Relaxed surfaces of MoC (Immm)

Miller indices refer to the conventional cell with roughly a = 2.9 Å, b = 2.9 Å, c = 30.2 Å. A slab's termination, or an adsorbate's site, needn't be the most stable one. Unless it was free, the lattice is the bulk crystal's, which may come from another functional.

A (001) slab (6 C and 6 Mo atoms), relaxed in r2SCAN with the first 6 atoms held:
12
Lattice="2.8684 0 0 0 2.8913 0 0 0 28.2331" pbc="T T F"
C 0 0 6.251
Mo 1.434 1.446 6.826
C 0 1.446 8.539
Mo 1.434 0 9.358
C 1.434 1.446 11.069
Mo 0 0 11.814
Mo 1.434 1.446 13.919
C 0 0 14.664
Mo 0 1.446 16.375
C 1.434 0 17.194
Mo 0 0 18.907
C 1.434 1.446 19.482

A (001) slab with H2O added as an adsorbate (30 C, 2 H, 30 Mo and 1 O atoms), relaxed in r2SCAN with the first 30 atoms held:
63
Lattice="-5.7368 2.8913 0 -2.8684 -5.7825 0 0 0 28.2331" pbc="T T F"
C -5.737 -2.891 6.251
C -2.868 -2.891 6.251
C -5.737 0 6.251
C -2.868 0 6.251
C 0 0 6.251
Mo -4.303 -4.337 6.826
Mo -7.171 -1.446 6.826
Mo -4.303 -1.446 6.826
Mo -1.434 -1.446 6.826
Mo -4.303 1.446 6.826
C -2.868 -4.337 8.539
C -5.737 -1.446 8.539
C -2.868 -1.446 8.539
C -5.737 1.446 8.539
C -2.868 1.446 8.539
Mo -7.171 -2.891 9.358
Mo -4.303 -2.891 9.358
Mo -1.434 -2.891 9.358
Mo -4.303 0 9.358
Mo -1.434 0 9.358
C -4.303 -4.337 11.069
C -7.171 -1.446 11.069
C -4.303 -1.446 11.069
C -1.434 -1.446 11.069
C -4.303 1.446 11.069
Mo -5.737 -2.891 11.814
Mo -2.868 -2.891 11.814
Mo -5.737 0 11.814
Mo -2.868 0 11.814
Mo 0 0 11.814
Mo -4.301 -4.337 13.943
Mo -7.172 -1.446 13.943
Mo -4.303 -1.445 13.941
Mo -1.433 -1.445 13.943
Mo -4.304 1.446 13.944
C -5.739 -2.891 14.692
C -2.868 -2.892 14.691
C -5.737 0.001 14.694
C -2.867 0 14.693
C 0 0 14.697
Mo -2.869 -4.34 16.405
Mo -5.738 -1.445 16.398
Mo -2.866 -1.445 16.398
Mo -5.737 1.449 16.408
Mo -2.869 1.445 16.4
C -7.178 -2.889 17.236
C -4.302 -2.892 17.205
C -1.435 -2.892 17.21
C -4.304 0 17.211
C -1.428 0.001 17.237
Mo -5.73 -2.89 18.924
Mo -2.868 -2.892 18.917
Mo -5.74 0.007 18.924
Mo -2.874 -0.002 18.929
Mo -8.604 -2.89 18.999
C -4.312 -4.311 19.491
C -1.462 -1.461 19.539
C -7.151 -1.428 19.495
C -4.313 -1.449 19.475
C -4.28 1.416 19.536
O -0.001 -0.004 21.499
H -0.754 -0.605 21.605
H -4.961 2.326 21.634

A (001) slab with NH3 added as an adsorbate (30 C, 3 H, 30 Mo and 1 N atoms), relaxed in r2SCAN with the first 30 atoms held:
64
Lattice="-5.7368 2.8913 0 -2.8684 -5.7825 0 0 0 28.2331" pbc="T T F"
C -5.737 -2.891 6.251
C -2.868 -2.891 6.251
C -5.737 0 6.251
C -2.868 0 6.251
C 0 0 6.251
Mo -4.303 -4.337 6.826
Mo -7.171 -1.446 6.826
Mo -4.303 -1.446 6.826
Mo -1.434 -1.446 6.826
Mo -4.303 1.446 6.826
C -2.868 -4.337 8.539
C -5.737 -1.446 8.539
C -2.868 -1.446 8.539
C -5.737 1.446 8.539
C -2.868 1.446 8.539
Mo -7.171 -2.891 9.358
Mo -4.303 -2.891 9.358
Mo -1.434 -2.891 9.358
Mo -4.303 0 9.358
Mo -1.434 0 9.358
C -4.303 -4.337 11.069
C -7.171 -1.446 11.069
C -4.303 -1.446 11.069
C -1.434 -1.446 11.069
C -4.303 1.446 11.069
Mo -5.737 -2.891 11.814
Mo -2.868 -2.891 11.814
Mo -5.737 0 11.814
Mo -2.868 0 11.814
Mo 0 0 11.814
Mo -4.301 -4.337 13.939
Mo -7.171 -1.446 13.939
Mo -4.304 -1.445 13.939
Mo -1.434 -1.446 13.939
Mo -4.303 1.447 13.939
C -5.737 -2.891 14.692
C -2.868 -2.891 14.691
C -5.737 0.001 14.692
C -2.868 0 14.689
C 0 0 14.693
Mo -2.866 -4.336 16.402
Mo -5.737 -1.445 16.403
Mo -2.866 -1.445 16.4
Mo -5.735 1.445 16.402
Mo -2.868 1.446 16.4
C -7.168 -2.887 17.238
C -4.304 -2.891 17.213
C -7.171 -0.004 17.237
C -4.3 0.004 17.226
C -1.437 -0.003 17.223
Mo -5.714 -2.906 18.915
Mo -2.886 -2.872 18.909
Mo -5.714 0.02 18.921
Mo -2.864 0.002 18.936
Mo -0.02 -0.02 18.913
C -4.254 -4.336 19.536
C -4.344 -1.445 19.52
C -1.444 -1.458 19.557
C -4.29 1.46 19.566
C -7.18 -1.449 19.692
N -7.24 -1.467 21.233
H -2.484 -4.244 21.515
H -6.898 -2.367 21.583
H -6.683 -0.704 21.626

A (001) slab (30 C and 30 Mo atoms), relaxed in r2SCAN with the first 30 atoms held:
60
Lattice="-5.7368 2.8913 0 -2.8684 -5.7825 0 0 0 28.2331" pbc="T T F"
C -5.737 -2.891 6.251
C -2.868 -2.891 6.251
C -5.737 0 6.251
C -2.868 0 6.251
C 0 0 6.251
Mo -4.303 -4.337 6.826
Mo -7.171 -1.446 6.826
Mo -4.303 -1.446 6.826
Mo -1.434 -1.446 6.826
Mo -4.303 1.446 6.826
C -2.868 -4.337 8.539
C -5.737 -1.446 8.539
C -2.868 -1.446 8.539
C -5.737 1.446 8.539
C -2.868 1.446 8.539
Mo -7.171 -2.891 9.358
Mo -4.303 -2.891 9.358
Mo -1.434 -2.891 9.358
Mo -4.303 0 9.358
Mo -1.434 0 9.358
C -4.303 -4.337 11.069
C -7.171 -1.446 11.069
C -4.303 -1.446 11.069
C -1.434 -1.446 11.069
C -4.303 1.446 11.069
Mo -5.737 -2.891 11.814
Mo -2.868 -2.891 11.814
Mo -5.737 0 11.814
Mo -2.868 0 11.814
Mo 0 0 11.814
Mo -4.303 -4.337 13.943
Mo -7.171 -1.446 13.943
Mo -4.303 -1.446 13.943
Mo -1.434 -1.446 13.943
Mo -4.303 1.446 13.943
C -5.737 -2.891 14.695
C -2.868 -2.891 14.695
C -5.737 0 14.695
C -2.868 0 14.696
C 0 0 14.696
Mo -2.868 -4.337 16.404
Mo -5.737 -1.446 16.404
Mo -2.868 -1.446 16.404
Mo -5.737 1.445 16.404
Mo -2.868 1.445 16.404
C -7.171 -2.892 17.224
C -4.303 -2.892 17.224
C -1.434 -2.892 17.224
C -4.303 -0.001 17.224
C -1.434 0 17.224
Mo -5.736 -2.892 18.938
Mo -2.868 -2.892 18.938
Mo -5.737 0 18.938
Mo -2.868 -0.001 18.938
Mo -5.736 2.891 18.938
C -4.302 -4.337 19.513
C -7.171 -1.446 19.513
C -4.302 -1.447 19.513
C -1.434 -1.446 19.514
C -4.302 1.445 19.514
